Relaxed structures from a DFT study of an O vacancy holding one H in amorphous In-Ga-Sn-Zn oxide (In:Ga:Sn:Zn = 2:1:1:2)

They can include metastable forms and reference structures, such as a clean host or a free molecule. Learned potentials proposed many of the starting structures, and made any amorphous part.

A periodic cell (Ga10In20O85Sn10Zn20), relaxed in r2SCAN:
145
Lattice="12.1761 0 0 0 12.1761 0 0 0 12.1761" pbc="T T T"
O 8.916 0.059 0.106
Zn 3.167 5.335 0.208
O 0.314 0.404 0.291
In 9.937 2.282 0.361
Ga 6.55 3.791 0.394
O 4.716 3.858 0.475
O 3.096 11.776 0.644
O 7.559 2.315 0.882
Zn 9.697 10.605 0.889
In 6.96 0.256 1.013
O 2.236 2.394 0.994
O 1.547 8.104 1.083
O 1.482 5.255 1.243
Zn 0.654 3.549 1.32
Ga 6.058 6.723 1.255
O 7.172 5.256 1.428
In 9.442 5.897 1.441
O 4.244 6.493 1.51
O 11.109 7.213 1.529
Zn 3.538 8.313 1.495
O 6.632 8.42 1.698
Zn 12.111 9.236 1.658
Ga 3.816 2.925 1.769
O 9.768 3.893 1.941
O 5.592 11.022 1.903
O 10.356 1.235 2.088
O 4.692 1.429 2.382
Sn 0.681 6.681 2.356
In 0.147 0.577 2.506
O 8.521 10.662 2.53
O 11.558 10.808 2.576
Sn 3.799 11.685 2.566
Zn 8.136 2.781 2.725
Zn 8.355 8.66 2.788
O 3.216 9.705 2.813
O 0.379 2.719 3.146
O 7.183 0.726 3.178
O 8.63 6.762 3.177
O 3.372 3.851 3.283
Zn 3.99 5.662 3.4
O 2.193 0.494 3.464
O 6.448 3.455 3.501
O 0.506 8.442 3.617
In 9.341 0.232 3.665
O 2.362 6.715 3.698
In 6.63 10.829 3.717
O 11.802 5.633 3.829
In 10.782 3.599 3.942
O 5.618 6.57 3.966
In 7.261 5.322 4.08
Sn 5.664 1.732 4.237
O 9.141 2.255 4.347
O 9.946 8.826 4.254
O 4.791 11.784 4.446
In 2.095 2.64 4.473
Sn 2.383 8.749 4.458
O 11.283 0.249 4.612
In 11.74 10.201 4.582
O 7.119 9.025 4.655
O 9.257 4.842 4.831
In 10.116 6.772 4.878
Ga 5.756 7.909 5.226
O 1.599 10.431 5.224
O 8.252 11.407 5.266
O 3.965 1.943 5.413
In 1.08 5.985 5.362
O 4.144 8.723 5.412
In 2.875 12.056 5.596
Sn 8.868 9.496 5.841
O 1.493 4.077 5.874
O 6.777 1.747 5.963
Ga 11.502 1.316 6.118
O 11.015 3.115 6.107
In 8.432 3.262 6.109
O 6.969 4.803 6.112
O 1.795 7.716 6.186
O 1.216 1.312 6.254
O 10.707 10.094 6.402
O 4.109 5.584 6.597
O 11.47 6.402 6.579
O 8.834 7.571 6.58
Zn 3.629 7.505 7.019
O 5.997 7.528 7.05
In 7.433 12.151 7.085
Zn 2.896 4.236 7.189
Zn 4.961 1.968 7.25
Zn 12.002 4.287 7.515
O 7.846 10.032 7.506
O 10.61 0.664 7.586
O 2.791 11.838 7.625
O 5.491 0.138 7.727
Sn 5.855 5.407 7.652
Zn 0.577 7.495 7.809
O 8.656 2.856 8.101
Zn 10.005 6.484 8.076
O 3.225 2.605 8.165
O 1.512 5.659 8.214
In 11.238 10.871 8.22
O 5.844 3.45 8.327
Sn 7.571 8.178 8.314
Sn 1.704 1.206 8.391
O 0.38 9.217 8.498
O 3.352 8.425 8.668
Zn 10.444 2.352 8.77
O 0.279 2.665 8.781
O 7.403 6.182 8.787
In 2.225 10.181 8.823
O 10.706 4.885 8.893
O 7.7 0.453 9.224
O 9.417 8.015 9.174
O 4.575 5.872 9.261
O 0.697 11.82 9.287
Sn 7.279 2.609 9.535
Ga 2.726 5.694 9.561
O 6.399 9.008 9.794
In 5.624 11.906 9.751
O 10.288 11.037 10.04
O 3.777 11.106 10.038
Zn 3.98 2.795 10.119
In 4.667 7.782 10.16
Ga 9.072 0.116 10.448
O 2.308 1.582 10.419
O 5.619 1.774 10.473
O 9.457 1.997 10.501
Zn 0.962 3.209 10.558
O 2.659 4.219 10.68
Zn 7.717 5.952 10.674
O 12.008 7.089 10.717
Zn 11.095 5.262 10.75
O 7.286 4.069 10.904
O 2.782 6.89 11.013
O 1.704 9.725 11.036
In 10.223 8.221 11.089
Zn 12.101 11.159 11.114
Ga 1.277 7.943 11.4
O 9.454 6.16 11.547
O 6.459 11.173 11.545
O 6.293 7.073 11.573
Ga 3.34 10.407 11.623
O 11.684 3.573 11.836
Sn 6.679 9.194 11.937
O 4.483 9.028 12.029
Ga 2.007 0.938 12.092
O 8.644 9.104 12.155
O 11.26 9.727 12.172

A periodic cell (Ga10HIn20O84Sn10Zn20, charge +1), relaxed in r2SCAN:
145
Lattice="12.1761 0 0 0 12.1761 0 0 0 12.1761" pbc="T T T"
O 8.981 0.04 0.146
O 8.69 9.038 0.105
O 0.329 0.401 0.28
Zn 3.212 5.125 0.331
In 9.954 2.294 0.44
Ga 6.564 3.717 0.449
O 4.733 3.749 0.53
O 3.103 11.701 0.634
O 7.576 2.252 0.938
O 1.604 7.974 0.934
Zn 9.812 10.609 0.95
O 2.248 2.329 1.047
In 7.055 0.147 1.086
O 1.517 5.201 1.302
Ga 6.064 6.681 1.256
Zn 0.675 3.509 1.374
Zn 3.547 8.248 1.441
O 7.159 5.209 1.459
In 9.419 5.851 1.462
O 4.239 6.424 1.451
O 11.094 7.114 1.479
Zn 0.206 9.317 1.493
O 6.576 8.393 1.7
Ga 3.831 2.837 1.836
O 5.611 10.978 1.948
O 9.751 3.865 2.002
O 10.375 1.227 2.14
Sn 0.657 6.658 2.328
In 0.164 0.579 2.503
O 4.697 1.366 2.455
O 8.478 10.704 2.491
O 11.6 10.794 2.45
Sn 3.811 11.641 2.57
Zn 8.333 8.682 2.717
O 3.195 9.655 2.736
Zn 8.125 2.756 2.787
O 0.379 2.703 3.196
O 8.584 6.774 3.164
O 7.168 0.71 3.255
O 3.387 3.816 3.316
Zn 3.966 5.638 3.43
O 2.181 0.455 3.474
O 6.429 3.43 3.536
O 0.535 8.466 3.465
In 9.32 0.229 3.68
O 2.336 6.683 3.718
In 6.609 10.829 3.803
O 11.799 5.637 3.858
O 5.594 6.566 3.95
In 10.787 3.593 3.988
In 7.229 5.306 4.082
O 9.927 8.854 4.19
Sn 5.662 1.71 4.305
O 9.162 2.237 4.404
Sn 2.382 8.721 4.383
In 2.098 2.622 4.497
In 11.721 10.187 4.45
O 4.739 11.717 4.475
O 11.262 0.175 4.607
O 7.12 9.012 4.672
O 9.235 4.832 4.82
In 10.055 6.771 4.808
Ga 5.761 7.898 5.224
O 1.567 10.378 5.186
O 8.291 11.367 5.27
In 1.054 5.949 5.43
O 4.118 8.68 5.382
O 3.936 1.883 5.452
In 2.817 12.016 5.587
Sn 8.894 9.482 5.826
O 1.495 4.035 5.897
O 6.808 1.771 6.006
Ga 11.329 1.27 6.142
In 8.43 3.293 6.147
O 6.977 4.849 6.138
O 1.725 7.758 6.147
O 10.971 3.103 6.2
O 1.052 1.23 6.334
O 10.882 9.815 6.404
O 4.103 5.585 6.544
O 11.4 6.586 6.503
O 8.796 7.573 6.557
Zn 3.584 7.45 6.902
O 5.965 7.568 7.07
Zn 0.041 8.276 7.066
In 7.764 0.081 7.176
O 10.141 0.455 7.34
Zn 4.964 1.845 7.289
Zn 2.926 4.244 7.272
Zn 0.023 4.191 7.585
Sn 5.811 5.428 7.644
O 8.057 10.049 7.58
O 2.843 11.901 7.631
O 5.718 0.092 7.725
Zn 10.206 6.488 8.139
O 3.231 2.56 8.164
O 8.578 2.918 8.171
O 1.583 5.365 8.229
In 11.12 10.934 8.195
O 5.74 3.491 8.334
Sn 7.651 8.163 8.285
Sn 1.67 1.253 8.372
O 0.364 9.35 8.525
O 3.334 8.495 8.598
O 0.21 2.621 8.855
O 10.78 4.836 8.941
O 7.258 6.222 8.855
H 2.574 7.979 8.928
In 2.154 10.359 8.867
Zn 10.346 2.866 9.001
O 9.456 7.917 9.216
O 0.611 11.907 9.245
O 4.381 5.94 9.251
O 7.725 0.541 9.357
Sn 7.139 2.612 9.533
Ga 2.493 5.823 9.748
In 5.683 11.855 9.744
O 6.47 9.013 9.778
O 3.807 11.088 10.031
O 10.263 11.074 10.044
Zn 3.928 2.816 10.107
In 4.864 7.713 10.109
O 2.286 1.597 10.436
O 5.524 1.742 10.435
Ga 9.136 0.217 10.503
O 9.572 2.052 10.596
Zn 0.961 3.174 10.618
Zn 7.76 5.88 10.671
O 2.649 4.274 10.793
O 11.97 7.037 10.754
O 7.24 4.023 10.935
Zn 11.15 5.25 10.858
O 1.768 9.604 10.959
Zn 12.018 11.218 11.09
Ga 1.425 7.731 11.199
In 10.245 8.161 11.176
O 9.448 6.079 11.565
O 6.362 7.043 11.58
Ga 3.362 10.335 11.596
O 6.465 11.126 11.581
O 11.713 3.583 11.903
O 4.481 8.905 11.927
Sn 6.734 9.167 11.96
Ga 2.039 0.897 12.099
O 11.303 9.728 12.134

A periodic cell (Ga10HIn20O84Sn10Zn20, charge +1), relaxed in HSE06:
145
Lattice="12.1761 0 0 0 12.1761 0 0 0 12.1761" pbc="T T T"
O 8.672 9.057 0.034
O 8.949 0.023 0.14
O 0.357 0.382 0.304
Zn 3.211 5.121 0.336
Ga 6.576 3.703 0.429
In 9.971 2.302 0.455
O 4.748 3.745 0.535
O 3.129 11.702 0.639
O 7.568 2.237 0.943
O 1.594 7.97 0.937
Zn 9.768 10.588 0.932
O 2.269 2.337 1.044
In 7.058 0.131 1.095
Ga 6.07 6.671 1.224
O 1.528 5.206 1.333
Zn 0.694 3.511 1.384
O 7.165 5.205 1.42
O 4.251 6.428 1.45
Zn 3.538 8.247 1.431
In 9.418 5.844 1.471
O 11.098 7.085 1.502
Zn 0.176 9.301 1.498
O 6.592 8.38 1.662
Ga 3.85 2.833 1.836
O 9.755 3.863 2.006
O 5.619 10.991 1.976
O 10.371 1.209 2.131
Sn 0.659 6.658 2.34
In 0.155 0.568 2.513
O 4.696 1.364 2.478
O 8.478 10.7 2.509
O 11.618 10.789 2.473
Sn 3.815 11.637 2.581
O 3.201 9.655 2.742
Zn 8.128 2.754 2.786
Zn 8.283 8.672 2.77
O 0.374 2.692 3.205
O 8.578 6.753 3.172
O 7.168 0.713 3.266
O 3.402 3.815 3.309
Zn 3.965 5.651 3.419
O 2.183 0.453 3.471
O 0.535 8.457 3.472
O 6.449 3.432 3.561
In 9.318 0.228 3.685
O 2.332 6.69 3.717
In 6.607 10.855 3.826
O 11.797 5.638 3.868
In 10.787 3.594 4.002
O 5.604 6.559 3.972
In 7.228 5.306 4.109
O 9.921 8.84 4.211
Sn 5.666 1.718 4.305
O 9.171 2.235 4.408
Sn 2.378 8.72 4.377
In 2.109 2.636 4.478
In 11.718 10.18 4.453
O 4.725 11.713 4.48
O 11.25 0.169 4.607
O 7.11 9.028 4.666
O 9.237 4.826 4.831
In 10.046 6.765 4.817
Ga 5.757 7.906 5.225
O 1.565 10.372 5.172
O 8.29 11.366 5.28
O 3.939 1.885 5.435
In 1.039 5.954 5.427
O 4.107 8.664 5.374
In 2.793 12.019 5.575
Sn 8.897 9.487 5.831
O 1.513 4.049 5.87
O 6.807 1.756 6
Ga 11.328 1.267 6.136
In 8.418 3.279 6.142
O 1.721 7.752 6.131
O 10.986 3.098 6.19
O 6.99 4.848 6.152
O 1.047 1.223 6.338
O 10.876 9.831 6.403
O 11.394 6.601 6.501
O 8.786 7.587 6.549
O 4.116 5.591 6.557
Zn 3.574 7.453 6.903
Zn 0.05 8.298 7.047
O 5.976 7.571 7.064
In 7.767 0.069 7.188
O 10.143 0.445 7.33
Zn 4.949 1.832 7.277
Zn 2.926 4.246 7.261
Zn 0.032 4.182 7.597
Sn 5.815 5.44 7.638
O 8.048 10.041 7.573
O 2.837 11.905 7.613
O 5.742 0.106 7.755
Zn 10.21 6.478 8.139
O 3.221 2.552 8.158
O 8.569 2.915 8.168
O 1.588 5.362 8.222
In 11.14 10.951 8.193
O 5.731 3.504 8.307
Sn 7.649 8.158 8.276
Sn 1.668 1.252 8.362
O 0.383 9.379 8.501
O 3.328 8.504 8.602
O 0.221 2.615 8.848
O 7.254 6.223 8.845
H 2.571 7.999 8.943
In 2.164 10.376 8.868
Zn 10.336 2.879 9.019
O 10.787 4.833 8.955
O 4.379 5.958 9.244
O 9.444 7.904 9.206
O 0.626 11.915 9.236
O 7.734 0.572 9.374
Sn 7.104 2.618 9.494
Ga 2.495 5.824 9.739
O 6.469 8.995 9.768
In 5.683 11.876 9.763
O 3.816 11.09 10.024
O 10.281 11.097 10.033
Zn 3.898 2.81 10.101
In 4.856 7.722 10.097
O 2.276 1.588 10.444
O 5.511 1.756 10.41
Ga 9.149 0.23 10.509
O 9.66 2.026 10.626
Zn 0.956 3.159 10.619
Zn 7.753 5.869 10.668
O 2.644 4.284 10.79
O 11.961 7.058 10.76
O 7.262 3.991 10.915
Zn 11.146 5.266 10.877
O 1.773 9.619 10.962
Zn 12.016 11.217 11.104
Ga 1.415 7.749 11.202
In 10.231 8.164 11.156
O 9.439 6.09 11.581
O 6.349 7.043 11.557
Ga 3.372 10.344 11.59
O 6.43 11.114 11.591
O 11.726 3.595 11.918
O 4.476 8.903 11.912
Sn 6.727 9.158 11.932
Ga 2.055 0.896 12.114
O 11.279 9.72 12.138

A periodic cell (Ga10HIn20O84Sn10Zn20, charge +1), relaxed in r2SCAN:
145
Lattice="12.1761 0 0 0 12.1761 0 0 0 12.1761" pbc="T T T"
Ga 2.024 0.954 0.03
O 11.427 9.558 0.101
O 8.998 12.169 0.118
O 4.829 3.612 0.216
Zn 2.938 5.315 0.226
Ga 6.68 3.664 0.336
In 9.873 2.181 0.435
O 0.521 0.085 0.528
O 3.275 11.83 0.677
O 7.605 2.189 0.94
O 1.693 7.688 0.879
Zn 9.718 10.632 1.045
Ga 6.011 6.592 1.063
In 7.053 0.056 1.16
O 2.337 2.337 1.196
Zn 0.586 3.409 1.339
O 7.165 5.188 1.322
In 9.421 5.857 1.334
O 4.199 6.361 1.342
Zn 3.526 8.258 1.443
O 1.526 5.021 1.527
O 6.535 8.282 1.58
Ga 4.029 2.871 1.665
O 11.158 7.071 1.661
O 9.781 3.89 1.962
Zn 11.432 8.964 2.024
O 5.587 10.936 2.088
O 10.249 1.134 2.165
Sn 0.784 6.603 2.445
In 0.042 0.487 2.546
O 4.723 1.389 2.491
O 8.326 10.65 2.495
O 11.204 10.771 2.639
Sn 3.799 11.655 2.644
Zn 8.233 2.731 2.785
Zn 8.102 8.648 2.773
O 3.165 9.662 2.76
O 0.266 2.595 3.13
O 8.613 6.764 3.074
O 3.72 3.828 3.193
O 7.193 0.717 3.293
Zn 4.004 5.698 3.346
O 6.564 3.455 3.506
O 0.508 8.48 3.547
O 2.162 0.49 3.557
In 9.334 0.171 3.741
O 2.425 6.75 3.716
In 2.187 2.642 3.94
O 5.617 6.572 3.947
In 10.832 3.629 4.01
O 11.908 5.605 3.959
In 6.552 10.892 3.954
In 7.281 5.351 4.063
O 9.946 8.834 4.185
Sn 5.703 1.793 4.286
O 9.247 2.23 4.443
Sn 2.386 8.747 4.437
In 11.75 10.23 4.648
O 4.683 11.843 4.565
O 11.322 0.208 4.686
In 10.165 6.774 4.698
O 7.082 8.992 4.656
O 9.272 4.864 4.827
Ga 5.705 7.882 5.235
O 1.607 10.439 5.241
O 8.33 11.319 5.277
O 4.109 8.707 5.444
O 4.028 2.079 5.545
O 1.698 3.9 5.467
In 1.135 5.841 5.675
In 2.73 12.166 5.734
Sn 8.89 9.403 5.827
O 6.873 1.738 5.965
In 8.436 3.296 6.118
O 6.945 4.798 6.09
Ga 11.373 1.318 6.211
O 11.058 3.155 6.217
O 1.728 7.754 6.151
Zn 3.324 3.729 6.467
O 11.385 6.641 6.483
O 8.701 7.472 6.459
O 10.806 9.807 6.488
O 0.999 1.144 6.635
O 4.063 5.512 6.602
Zn 3.515 7.493 7.059
O 5.892 7.5 7.066
In 7.866 0.051 7.175
Zn 0.088 8.182 7.23
Zn 5.23 1.811 7.292
O 10.164 0.447 7.371
O 7.911 9.994 7.484
Zn 12.065 4.184 7.621
Sn 5.821 5.349 7.639
O 5.805 0.035 7.694
Zn 9.89 6.454 7.839
O 2.968 12.094 7.787
O 1.405 5.376 7.893
O 8.641 2.755 8.09
Sn 7.497 8.162 8.233
In 11.277 11.037 8.202
O 3.068 2.989 8.319
O 5.874 3.389 8.309
O 0.502 9.524 8.395
Sn 1.705 1.369 8.603
O 3.323 8.434 8.716
O 10.557 4.92 8.81
O 7.318 6.171 8.762
Ga 2.81 4.848 8.939
In 2.337 10.308 8.867
O 0.162 2.723 9.006
O 9.346 7.973 9.017
Zn 10.328 2.897 9.076
O 4.434 5.767 9.219
O 7.8 0.334 9.33
O 0.656 11.984 9.391
Sn 7.297 2.511 9.554
In 5.756 11.774 9.715
O 6.39 9.031 9.752
In 4.696 7.7 10.028
O 10.363 10.896 10.104
O 3.891 11.065 10.067
O 5.684 1.663 10.435
Ga 9.192 0.08 10.484
O 9.392 1.993 10.54
Zn 11.176 5.741 10.475
O 11.904 7.562 10.464
O 2.446 1.608 10.562
Zn 4.057 2.757 10.574
Zn 7.81 5.905 10.593
Zn 0.675 3.568 10.715
O 2.587 4.382 10.751
In 10.069 8.542 10.846
O 7.401 4.018 10.865
O 1.739 9.876 11.09
Zn 0.01 11.195 11.171
H 0.159 5.058 11.328
O 6.285 7.012 11.419
O 9.477 6.315 11.481
Ga 0.738 8.437 11.68
Ga 3.43 10.437 11.676
O 6.385 11.108 11.653
O 4.42 8.889 11.928
Sn 6.653 9.135 11.891
O 11.815 2.678 12.089
O 8.637 9.194 12.168

A periodic cell (Ga10HIn20O84Sn10Zn20, charge +1), relaxed in HSE06:
145
Lattice="12.1761 0 0 0 12.1761 0 0 0 12.1761" pbc="T T T"
Ga 2.034 0.95 0.044
O 11.418 9.568 0.092
O 8.992 12.167 0.112
O 4.839 3.582 0.229
Zn 2.94 5.287 0.224
Ga 6.686 3.651 0.326
In 9.867 2.176 0.446
O 0.51 0.117 0.528
O 3.262 11.816 0.696
O 7.601 2.179 0.949
O 1.653 7.734 0.903
Ga 6.013 6.591 1.043
Zn 9.716 10.638 1.049
In 7.074 0.034 1.17
O 2.341 2.343 1.194
O 7.161 5.184 1.291
O 4.204 6.362 1.322
Zn 0.579 3.414 1.351
In 9.419 5.85 1.351
Zn 3.507 8.254 1.433
O 1.502 5.044 1.5
O 6.546 8.278 1.555
Ga 4.035 2.859 1.677
O 11.15 7.065 1.69
O 9.774 3.892 1.977
Zn 11.491 8.969 2.002
O 5.59 10.96 2.102
O 10.227 1.117 2.168
Sn 0.777 6.604 2.449
In 0.018 0.489 2.547
O 4.706 1.391 2.531
O 8.326 10.662 2.501
O 11.226 10.763 2.637
Sn 3.8 11.653 2.66
Zn 8.227 2.744 2.787
Zn 8.079 8.641 2.79
O 3.172 9.667 2.769
O 0.255 2.59 3.134
O 8.6 6.745 3.083
O 3.698 3.836 3.179
O 7.183 0.718 3.306
Zn 4.006 5.707 3.331
O 6.569 3.459 3.54
O 2.163 0.498 3.565
O 0.504 8.477 3.564
O 2.431 6.775 3.674
In 9.317 0.19 3.762
In 2.181 2.64 3.925
In 10.828 3.63 4.027
O 11.909 5.607 3.965
O 5.624 6.562 3.969
In 6.547 10.902 3.96
In 7.282 5.351 4.1
O 9.928 8.822 4.195
Sn 5.71 1.795 4.296
Sn 2.383 8.743 4.427
O 9.242 2.24 4.451
In 11.743 10.229 4.636
O 4.67 11.825 4.572
O 11.308 0.204 4.679
In 10.162 6.772 4.695
O 7.068 9.008 4.657
O 9.276 4.865 4.847
Ga 5.702 7.887 5.239
O 1.6 10.43 5.223
O 8.324 11.314 5.283
O 1.718 3.917 5.43
O 4.096 8.688 5.437
O 4.056 2.082 5.543
In 1.11 5.831 5.683
In 2.713 12.15 5.729
Sn 8.893 9.405 5.827
O 6.88 1.718 5.967
In 8.421 3.283 6.122
O 6.959 4.797 6.113
O 1.732 7.73 6.127
Ga 11.376 1.309 6.208
O 11.085 3.144 6.203
Zn 3.321 3.726 6.453
O 11.381 6.657 6.474
O 8.7 7.488 6.468
O 10.806 9.819 6.474
O 1.001 1.133 6.634
O 4.076 5.5 6.63
Zn 3.514 7.495 7.058
O 5.903 7.5 7.064
In 7.858 0.025 7.185
Zn 0.105 8.209 7.192
Zn 5.231 1.8 7.286
O 10.168 0.431 7.359
O 7.921 9.983 7.481
Zn 12.07 4.165 7.64
Sn 5.825 5.349 7.649
O 5.816 0.033 7.718
Zn 9.905 6.461 7.843
O 2.957 12.086 7.774
O 1.419 5.353 7.876
O 8.64 2.766 8.093
Sn 7.503 8.155 8.226
In 11.285 11.043 8.2
O 3.059 2.974 8.307
O 5.879 3.389 8.3
O 0.523 9.552 8.359
Sn 1.707 1.361 8.596
O 3.334 8.45 8.714
O 10.57 4.919 8.815
O 7.304 6.177 8.766
Ga 2.826 4.839 8.926
In 2.348 10.315 8.87
O 0.163 2.701 9.004
O 9.332 7.96 9.035
Zn 10.318 2.913 9.101
O 4.434 5.783 9.217
O 7.803 0.35 9.329
O 0.664 11.987 9.381
Sn 7.292 2.513 9.538
O 6.401 9.016 9.745
In 5.758 11.792 9.733
In 4.707 7.71 10.011
O 10.371 10.921 10.093
O 3.896 11.076 10.07
O 5.688 1.67 10.418
Ga 9.193 0.091 10.481
Zn 11.179 5.749 10.489
O 11.893 7.579 10.473
O 2.432 1.6 10.566
O 9.39 1.994 10.555
Zn 4.05 2.748 10.579
Zn 7.81 5.897 10.598
Zn 0.696 3.531 10.712
O 2.616 4.367 10.735
O 7.396 4.002 10.853
In 10.06 8.535 10.852
O 1.743 9.887 11.088
Zn 0.013 11.214 11.166
H 0.216 5.063 11.28
O 6.284 7.023 11.408
O 9.477 6.303 11.503
Ga 0.734 8.458 11.672
Ga 3.438 10.441 11.674
O 6.385 11.096 11.658
O 4.417 8.89 11.917
Sn 6.656 9.127 11.874
O 11.781 2.725 12.099
O 8.631 9.204 12.144

A periodic cell (Ga10HIn20O84Sn10Zn20, charge +1), relaxed in r2SCAN:
145
Lattice="12.1761 0 0 0 12.1761 0 0 0 12.1761" pbc="T T T"
O 8.762 9.023 0.011
O 8.918 12.118 0.061
O 0.339 0.355 0.281
Zn 3.222 5.128 0.264
In 9.932 2.3 0.389
Ga 6.576 3.697 0.436
O 4.743 3.717 0.491
O 3.091 11.671 0.687
O 7.589 2.223 0.931
O 1.591 7.919 0.925
Zn 9.811 10.587 0.94
O 2.244 2.29 1.014
In 7.105 0.105 1.102
Ga 6.043 6.654 1.214
Zn 0.665 3.462 1.331
O 1.525 5.148 1.267
O 7.166 5.199 1.423
In 9.436 5.864 1.427
O 4.223 6.42 1.425
Zn 3.506 8.273 1.378
O 11.136 7.121 1.527
Zn 0.003 9.133 1.54
O 6.655 8.35 1.641
Ga 3.815 2.833 1.794
O 5.452 11.019 1.813
O 9.774 3.866 1.967
O 10.303 1.158 2.056
Sn 0.71 6.594 2.348
O 8.373 10.705 2.424
O 11.5 10.747 2.443
In 0.101 0.537 2.472
O 4.625 1.362 2.499
Sn 3.689 11.653 2.659
Zn 8.162 2.796 2.754
Zn 8.304 8.651 2.762
O 3.197 9.628 2.755
O 0.349 2.663 3.148
O 7.102 0.657 3.245
O 8.611 6.733 3.155
O 3.396 3.804 3.288
Zn 3.979 5.629 3.398
O 2.093 0.459 3.521
O 6.449 3.439 3.485
O 0.535 8.437 3.476
In 9.293 0.214 3.659
O 2.343 6.643 3.725
In 6.535 10.796 3.756
O 11.83 5.595 3.872
O 5.595 6.565 3.931
In 10.805 3.584 3.995
In 7.235 5.316 4.08
O 9.905 8.854 4.141
Sn 5.659 1.744 4.271
O 9.159 2.227 4.362
In 2.109 2.569 4.426
Sn 2.388 8.688 4.396
In 11.738 10.174 4.45
O 4.695 11.641 4.472
O 11.253 0.169 4.576
O 7.085 9 4.629
O 9.25 4.816 4.831
In 10.09 6.762 4.789
Ga 5.731 7.876 5.239
O 1.588 10.371 5.171
O 8.291 11.35 5.227
O 3.938 1.843 5.432
O 4.102 8.652 5.419
In 1.087 5.895 5.472
In 2.841 11.964 5.703
Sn 8.897 9.47 5.794
O 1.525 3.953 5.858
O 6.817 1.79 5.951
Ga 11.368 1.221 6.136
In 8.412 3.294 6.119
O 6.936 4.823 6.114
O 1.706 7.732 6.135
O 11.014 3.051 6.18
O 1.069 1.098 6.41
O 10.887 9.786 6.375
O 11.409 6.548 6.498
O 8.803 7.552 6.48
O 4.082 5.622 6.581
Zn 3.51 7.506 7.041
In 7.822 0.083 7.123
O 6.02 7.543 7.062
Zn 0.06 8.224 7.108
Zn 5.004 1.886 7.237
Zn 2.958 4.192 7.231
O 10.176 0.412 7.336
O 5.737 0.079 7.55
O 8.047 10.022 7.536
Zn 0.057 4.112 7.584
Sn 5.808 5.441 7.654
O 2.921 11.82 7.754
O 3.252 2.512 8.143
O 8.586 2.778 8.109
Zn 10.206 6.4 8.103
O 1.599 5.318 8.179
Sn 7.688 8.117 8.236
In 11.206 10.903 8.172
O 5.772 3.478 8.325
Sn 1.709 1.171 8.43
O 0.39 9.336 8.526
O 3.43 8.532 8.641
O 7.377 6.15 8.783
O 0.226 2.552 8.862
Zn 10.364 2.765 8.948
O 10.766 4.745 8.905
In 2.272 10.216 9.003
O 9.518 7.896 9.126
O 7.688 0.446 9.309
O 4.46 5.94 9.288
O 0.673 11.831 9.318
Sn 7.168 2.568 9.518
In 5.626 11.843 9.528
Ga 2.562 5.844 9.656
O 6.551 8.974 9.761
In 4.758 7.848 10.049
O 10.272 11.031 9.995
Zn 3.959 2.82 10.073
O 3.881 11.084 10.267
Ga 9.122 0.152 10.436
O 2.324 1.583 10.442
O 5.532 1.685 10.369
O 9.503 2.004 10.549
Zn 1.003 3.179 10.595
Zn 7.744 5.842 10.636
O 2.679 4.269 10.728
O 11.972 6.946 10.739
Zn 11.115 5.188 10.815
O 7.269 3.974 10.924
O 1.607 9.473 10.954
In 10.306 8.163 11.061
Zn 11.998 11.195 11.079
Ga 1.458 7.547 11.195
O 9.446 6.08 11.534
O 6.337 6.98 11.524
O 6.325 11.055 11.581
H 2.05 9.812 11.74
O 11.699 3.528 11.859
Sn 6.845 9.005 11.861
O 4.564 8.922 11.976
Ga 4.468 10.781 11.992
Ga 2.049 0.835 12.074
O 11.294 9.706 12.119
